Relaxed structures from a DFT study of an N dangling bond (backed by two Si) near the interface of nitrided SiO2 on Si(001)

They can include metastable forms and reference structures, such as a clean host or a free molecule. Learned potentials proposed many of the starting structures, and made any amorphous part.

A reaction's end (H5N9O79Si169), relaxed in r2SCAN:
262
Lattice="12.1738 0 0 0 12.1738 0 0.1774 0.0424 29.7856" pbc="T T T"
O 0.736 5.784 0.104
O 4.856 9.841 0.154
Si 1.613 0.294 0.321
Si 10.698 11.686 0.28
Si 5.712 2.212 0.494
O 7.255 2.52 0.456
Si 8.816 3.038 0.532
Si 4.006 5.472 0.521
Si 10.768 7.89 0.584
Si 6.373 10.31 0.555
O 1.309 3.451 0.66
Si 8.498 6.986 0.713
Si 3.401 9.301 0.707
Si 0.07 6.343 1.538
H 5.482 1.05 1.569
Si 9.832 1.238 1.689
Si 1.421 2.205 1.712
Si 10.953 9.877 1.804
Si 4.83 3.799 1.913
Si 8.634 4.955 1.869
Si 3.739 7.333 1.887
Si 7.352 8.623 1.907
Si 2.41 10.951 1.956
Si 6.171 11.967 2.184
Si 11.66 1.824 3.083
Si 10.569 5.44 3.086
Si 1.831 6.742 3.117
Si 8.09 0.632 3.224
Si 3.086 2.945 3.228
Si 6.766 4.337 3.191
Si 5.56 7.905 3.249
Si 9.176 9.281 3.237
Si 0.603 10.288 3.245
Si 4.21 11.558 3.377
Si 9.86 7.322 4.444
Si 0.047 0.016 4.525
Si 7.376 2.474 4.528
Si 11.066 3.636 4.504
Si 2.437 4.865 4.475
Si 6.153 6.097 4.608
Si 1.254 8.49 4.588
Si 4.897 9.698 4.629
Si 3.721 1.236 4.689
Si 8.593 11.015 4.665
Si 1.845 0.615 5.949
Si 9.216 3.075 5.879
Si 0.666 4.264 5.904
Si 4.272 5.472 5.881
Si 8.034 6.718 5.871
Si 11.602 7.91 5.921
Si 5.585 1.851 5.956
Si 3.073 9.098 5.96
Si 6.735 10.371 5.953
Si 10.443 11.607 5.964
Si 6.147 0.014 7.315
Si 9.807 1.264 7.282
Si 1.266 2.461 7.292
Si 4.921 3.681 7.28
Si 8.607 4.9 7.259
Si 0.052 6.089 7.274
Si 3.691 7.272 7.296
Si 7.385 8.524 7.265
Si 11.026 9.744 7.29
Si 2.477 10.95 7.289
Si 7.991 0.622 8.64
Si 3.096 3.061 8.648
Si 6.759 4.306 8.622
Si 10.414 5.505 8.646
Si 5.543 7.903 8.622
Si 9.192 9.142 8.643
Si 4.304 11.571 8.645
Si 11.621 1.863 8.655
Si 1.867 6.688 8.661
Si 0.674 10.332 8.662
Si 3.687 1.224 9.992
Si 7.372 2.462 9.964
Si 11.034 3.696 10.007
Si 2.508 4.888 10.034
Si 6.157 6.114 10.025
Si 9.795 7.324 10.022
Si 1.265 8.506 10.038
Si 4.905 9.726 9.989
Si 8.582 10.963 10.001
Si 0.062 12.181 9.981
Si 5.532 1.849 11.298
Si 9.196 3.089 11.323
Si 6.735 10.339 11.332
Si 10.427 11.564 11.338
Si 1.873 0.598 11.365
Si 0.683 4.277 11.386
Si 4.331 5.535 11.407
Si 7.978 6.714 11.4
Si 11.605 7.925 11.408
Si 3.09 9.12 11.394
Si 9.842 1.256 12.623
Si 6.084 12.178 12.633
Si 1.312 2.435 12.718
Si 4.99 3.67 12.681
Si 8.592 4.867 12.746
Si 7.344 8.548 12.746
Si 2.426 10.935 12.749
Si 12.222 6.087 12.758
Si 3.715 7.352 12.83
Si 11 9.772 12.763
Si 7.962 0.657 13.851
Si 11.65 1.81 14.045
Si 3.191 3.05 14.018
Si 4.272 11.555 14.039
Si 6.774 4.248 14.113
Si 10.42 5.414 14.127
Si 1.831 6.729 14.148
Si 9.162 9.18 14.101
Si 5.571 7.976 14.199
Si 0.615 10.351 14.196
Si 8.529 11.131 15.306
Si 3.758 1.224 15.383
Si 7.412 2.356 15.358
Si 2.528 4.836 15.367
Si 9.792 7.286 15.377
Si 12.189 0.046 15.533
Si 11.047 3.565 15.492
Si 6.169 6.045 15.499
Si 1.183 8.52 15.599
Si 4.963 9.882 15.554
Si 5.758 1.284 16.625
Si 1.867 0.914 16.742
Si 9.367 2.412 16.674
Si 0.884 3.867 16.711
Si 4.174 5.816 16.728
Si 7.934 6.973 16.727
Si 6.621 11.226 16.698
Si 10.115 12.175 16.696
Si 3.188 8.889 16.807
Si 11.381 8.071 16.887
H 10.793 9.439 16.93
O 3.711 7.355 17.023
O 7.255 8.491 17.012
O 1.393 2.403 17.281
H 5.584 1.848 17.99
O 0.733 4.893 17.965
O 2.333 12.148 18.007
O 9.018 3.22 18.101
O 4.233 5.164 18.225
N 9.961 11.339 18.242
N 3.009 9.485 18.447
O 0.414 10.475 18.375
N 7.185 10.804 18.358
Si 7.043 9.1 18.519
Si 1.953 10.791 18.82
Si 8.413 6.686 19.024
O 5.568 8.724 19.023
Si 8.475 11.668 19.101
Si 11.195 7.468 19.243
Si 11.2 10.578 19.21
O 8.197 1.097 19.28
O 8.139 8.281 19.412
Si 8.382 2.701 19.506
Si 0.845 5.226 19.544
O 7.144 5.842 19.545
Si 4.074 8.74 19.614
Si 3.813 5.591 19.742
N 9.954 6.206 19.669
O 0.434 6.795 19.725
O 6.906 3.29 19.882
O 3.712 7.195 19.951
O 2.345 4.979 20.084
N 10.969 9.019 20.051
O 11.886 4.344 20.291
O 1.958 11.025 20.416
O 11.341 11.704 20.387
Si 6.549 4.732 20.55
O 8.762 11.155 20.616
Si 10.367 4.799 20.701
O 4.95 4.923 20.683
N 9.398 3.303 20.787
O 4.052 9.631 20.972
Si 10.092 11.677 21.427
Si 2.916 10.581 21.643
Si 10.735 9.015 21.793
O 7.341 4.996 21.94
O 9.842 0.906 22.083
O 10.485 5.349 22.24
O 9.427 8.189 22.249
Si 9.313 2.405 22.304
O 3.465 11.954 22.288
O 10.488 10.498 22.428
O 12.045 8.477 22.583
O 2.173 9.707 22.766
O 7.843 2.24 22.999
O 5.836 0.522 23.053
O 10.38 3.018 23.333
Si 7.048 5.646 23.394
Si 4.304 0.334 23.541
Si 10.979 4.5 23.538
O 5.447 5.538 23.468
O 7.436 7.212 23.547
O 0.415 4.453 23.608
Si 0.942 9.123 23.617
Si 8.741 8.169 23.733
Si 6.987 1.232 23.961
O 2.891 5.24 23.994
O 3.843 1.784 24.14
O 8.383 9.648 24.311
O 7.91 0.065 24.528
O 7.784 4.772 24.537
O 0.366 10.307 24.541
Si 4.364 5.436 24.631
O 1.411 7.931 24.601
Si 1.566 4.646 24.712
H 9.666 7.533 24.664
O 4.157 11.408 24.724
O 10.359 5.05 24.915
O 10.27 11.453 25.075
O 6.187 1.982 25.187
Si 8.711 11.002 25.169
Si 4.641 2.467 25.412
O 1.864 3.295 25.546
O 4.649 4.09 25.488
O 4.497 6.79 25.505
Si 8.967 4.617 25.648
Si 11.648 10.939 25.721
O 1.107 5.661 25.862
O 5.348 9.384 25.866
Si 0.882 7.231 25.961
Si 4.358 10.653 26.121
O 9.05 3.129 26.236
O 11.486 7.426 26.238
Si 5.252 7.866 26.455
O 0.326 12.086 26.47
O 2.971 10.013 26.695
O 8.339 10.775 26.713
O 8.699 5.651 26.845
O 6.724 7.36 26.803
N 3.786 2.046 26.875
O 11.276 9.878 26.875
Si 2.303 2.929 27.061
O 1.684 7.787 27.237
O 4.861 11.735 27.235
O 9.205 8.2 27.252
Si 10.8 8.417 27.31
O 10.852 1.636 27.486
Si 8.141 7.009 27.474
Si 9.322 2.223 27.588
Si 12.228 0.886 27.741
Si 2.854 8.754 27.717
O 1.218 1.995 27.765
O 4.284 7.973 27.759
N 8.225 1.069 27.926
Si 4.212 0.835 28.004
O 2.357 4.246 28.041
Si 8.425 11.641 28.109
O 9.479 3.364 28.806
O 11.34 8.117 28.795
O 9.855 11.238 28.899
O 2.974 0.373 28.954
O 5.303 1.501 29.013
O 7.308 10.837 29.027
O 7.927 6.795 29.055
H 5.135 5.682 29.177
O 2.547 9.204 29.23
N 0.213 0.099 29.316
Si 2.086 4.723 29.579

A reaction's end (H5N9O79Si169), relaxed in HSE06:
262
Lattice="12.1738 0 0 0 12.1738 0 0.1774 0.0424 29.7856" pbc="T T T"
O 0.726 5.765 0.138
O 4.87 9.827 0.18
Si 1.611 0.301 0.334
Si 10.702 11.696 0.294
Si 5.714 2.21 0.512
O 7.256 2.511 0.495
Si 8.814 3.035 0.554
Si 3.995 5.459 0.552
Si 10.768 7.889 0.607
Si 6.383 10.305 0.577
O 1.308 3.438 0.687
Si 8.507 6.977 0.736
Si 3.411 9.293 0.72
H 5.462 1.023 1.56
Si 0.066 6.339 1.562
Si 9.834 1.238 1.709
Si 1.418 2.197 1.74
Si 10.952 9.882 1.815
Si 4.831 3.791 1.939
Si 8.635 4.949 1.893
Si 3.737 7.327 1.908
Si 7.355 8.615 1.921
Si 2.411 10.946 1.959
Si 6.167 11.964 2.203
Si 11.657 1.823 3.106
Si 10.568 5.439 3.103
Si 1.829 6.741 3.137
Si 8.089 0.634 3.237
Si 3.086 2.94 3.249
Si 6.766 4.335 3.211
Si 9.177 9.282 3.247
Si 5.561 7.901 3.262
Si 0.604 10.286 3.254
Si 4.203 11.556 3.389
Si 0.047 0.011 4.536
Si 7.376 2.473 4.543
Si 11.067 3.636 4.521
Si 2.438 4.863 4.488
Si 9.859 7.323 4.452
Si 6.153 6.096 4.622
Si 1.252 8.491 4.601
Si 4.895 9.696 4.636
Si 3.72 1.232 4.705
Si 8.59 11.014 4.674
Si 9.217 3.075 5.89
Si 0.668 4.262 5.917
Si 4.272 5.47 5.891
Si 8.035 6.717 5.879
Si 11.601 7.909 5.93
Si 1.843 0.611 5.961
Si 5.586 1.848 5.967
Si 3.073 9.095 5.969
Si 6.733 10.369 5.96
Si 10.442 11.603 5.971
Si 6.148 0.011 7.322
Si 9.809 1.262 7.288
Si 1.267 2.458 7.3
Si 4.921 3.679 7.287
Si 8.607 4.899 7.266
Si 0.052 6.088 7.28
Si 3.691 7.27 7.303
Si 7.384 8.522 7.269
Si 11.025 9.742 7.297
Si 2.478 10.946 7.296
Si 7.993 0.62 8.643
Si 6.759 4.305 8.625
Si 10.414 5.503 8.65
Si 5.543 7.901 8.625
Si 9.191 9.14 8.646
Si 4.305 11.568 8.648
Si 11.622 1.86 8.659
Si 3.097 3.058 8.653
Si 1.868 6.686 8.664
Si 0.674 10.329 8.665
Si 3.689 1.221 9.992
Si 7.373 2.46 9.964
Si 11.035 3.695 10.007
Si 2.509 4.886 10.035
Si 6.157 6.112 10.025
Si 9.795 7.322 10.022
Si 1.265 8.503 10.038
Si 4.906 9.723 9.989
Si 8.583 10.961 10.001
Si 0.065 12.178 9.98
Si 5.535 1.846 11.296
Si 9.197 3.088 11.321
Si 6.736 10.337 11.328
Si 10.429 11.56 11.333
Si 1.875 0.595 11.362
Si 0.684 4.276 11.386
Si 4.331 5.533 11.406
Si 7.979 6.712 11.398
Si 11.605 7.921 11.405
Si 3.091 9.116 11.391
Si 9.844 1.253 12.612
Si 6.086 12.175 12.628
Si 1.315 2.433 12.711
Si 4.993 3.668 12.676
Si 8.593 4.866 12.743
Si 7.345 8.547 12.74
Si 2.428 10.931 12.742
Si 12.221 6.086 12.755
Si 3.715 7.35 12.826
Si 11.003 9.769 12.755
Si 7.966 0.653 13.84
Si 11.651 1.806 14.031
Si 3.194 3.046 14.01
Si 4.275 11.549 14.029
Si 6.777 4.245 14.107
Si 10.419 5.414 14.125
Si 1.83 6.729 14.142
Si 9.165 9.176 14.09
Si 5.573 7.973 14.191
Si 0.617 10.347 14.186
Si 7.416 2.349 15.345
Si 8.537 11.127 15.29
Si 3.761 1.217 15.37
Si 2.527 4.834 15.355
Si 9.79 7.289 15.373
Si 12.191 0.045 15.515
Si 11.047 3.556 15.478
Si 6.171 6.045 15.487
Si 4.967 9.877 15.543
Si 1.183 8.52 15.592
Si 5.763 1.269 16.603
Si 1.868 0.908 16.727
Si 9.37 2.4 16.659
Si 0.884 3.857 16.695
Si 4.173 5.819 16.71
Si 7.93 6.977 16.722
Si 6.631 11.215 16.677
Si 10.121 12.173 16.679
Si 3.191 8.89 16.799
Si 11.377 8.085 16.877
H 10.796 9.457 16.911
O 3.713 7.357 16.998
O 7.239 8.485 17.009
O 1.395 2.395 17.259
O 0.728 4.878 17.949
H 5.588 1.831 17.968
O 2.327 12.14 17.988
O 9.027 3.209 18.085
O 4.23 5.168 18.204
N 9.971 11.344 18.226
N 7.199 10.804 18.334
N 3.013 9.485 18.439
O 0.42 10.462 18.377
Si 7.042 9.103 18.512
Si 1.957 10.791 18.813
Si 8.413 6.687 19.016
O 5.569 8.752 19.032
Si 8.484 11.672 19.078
Si 11.189 7.471 19.232
Si 11.2 10.573 19.198
O 8.203 1.099 19.261
O 8.132 8.278 19.4
Si 8.388 2.7 19.491
Si 0.842 5.226 19.523
O 7.157 5.834 19.542
Si 4.073 8.742 19.61
Si 3.814 5.591 19.72
N 9.955 6.21 19.659
O 0.429 6.793 19.695
O 6.913 3.288 19.867
O 3.724 7.193 19.93
N 10.961 9.018 20.043
O 2.343 4.988 20.06
O 11.885 4.348 20.273
O 1.974 11.039 20.405
O 11.348 11.7 20.371
Si 6.551 4.725 20.539
O 8.77 11.162 20.591
Si 10.37 4.801 20.691
O 4.952 4.918 20.656
N 9.395 3.309 20.776
O 4.033 9.615 20.977
Si 10.097 11.684 21.403
Si 2.909 10.579 21.642
Si 10.723 9.026 21.785
O 7.323 4.987 21.938
O 9.852 0.916 22.049
O 10.496 5.341 22.23
Si 9.315 2.405 22.291
O 9.415 8.21 22.251
O 3.468 11.94 22.299
O 10.479 10.511 22.411
O 12.028 8.494 22.582
O 2.147 9.719 22.761
O 7.853 2.223 22.996
O 5.832 0.524 23.051
O 10.383 3.014 23.317
Si 7.039 5.646 23.387
Si 4.306 0.324 23.549
Si 10.977 4.494 23.533
O 5.439 5.548 23.462
O 7.435 7.208 23.535
O 0.411 4.455 23.626
Si 0.921 9.138 23.617
Si 8.729 8.177 23.732
Si 6.984 1.229 23.958
O 2.886 5.258 24.006
O 3.836 1.767 24.151
O 8.362 9.645 24.328
O 7.894 0.06 24.538
O 7.772 4.776 24.534
O 0.352 10.32 24.547
Si 4.365 5.441 24.63
O 1.381 7.946 24.603
Si 1.565 4.661 24.723
H 9.659 7.542 24.659
O 4.176 11.4 24.734
O 10.339 5.043 24.901
O 10.25 11.438 25.083
O 6.181 1.984 25.177
Si 8.691 11 25.184
Si 4.636 2.466 25.41
O 4.648 4.087 25.47
O 4.521 6.787 25.51
O 1.871 3.317 25.56
Si 8.953 4.62 25.646
Si 11.629 10.936 25.731
O 1.109 5.679 25.867
O 5.348 9.385 25.896
Si 0.869 7.245 25.966
Si 4.363 10.658 26.138
O 9.043 3.144 26.257
O 11.476 7.419 26.26
Si 5.25 7.864 26.473
O 0.291 12.086 26.486
O 2.979 10.021 26.713
O 8.329 10.791 26.733
O 8.684 5.66 26.835
N 3.789 2.061 26.881
O 6.716 7.368 26.85
O 11.268 9.868 26.879
Si 2.302 2.936 27.071
O 1.67 7.815 27.235
O 4.848 11.75 27.248
O 9.2 8.197 27.269
Si 10.793 8.413 27.329
O 10.853 1.663 27.508
Si 8.14 7.006 27.494
Si 9.321 2.238 27.608
Si 2.852 8.759 27.725
Si 12.219 0.894 27.752
O 1.22 1.986 27.752
O 4.267 7.958 27.761
N 8.232 1.08 27.948
Si 4.21 0.854 28.016
O 2.347 4.236 28.07
Si 8.428 11.653 28.129
O 9.47 3.372 28.831
O 11.324 8.12 28.816
O 9.86 11.254 28.914
O 2.979 0.404 28.978
O 5.3 1.528 29.021
O 7.953 6.777 29.074
O 7.32 10.853 29.061
H 5.12 5.672 29.208
O 2.561 9.2 29.241
N 0.213 0.115 29.33
Si 2.076 4.709 29.607
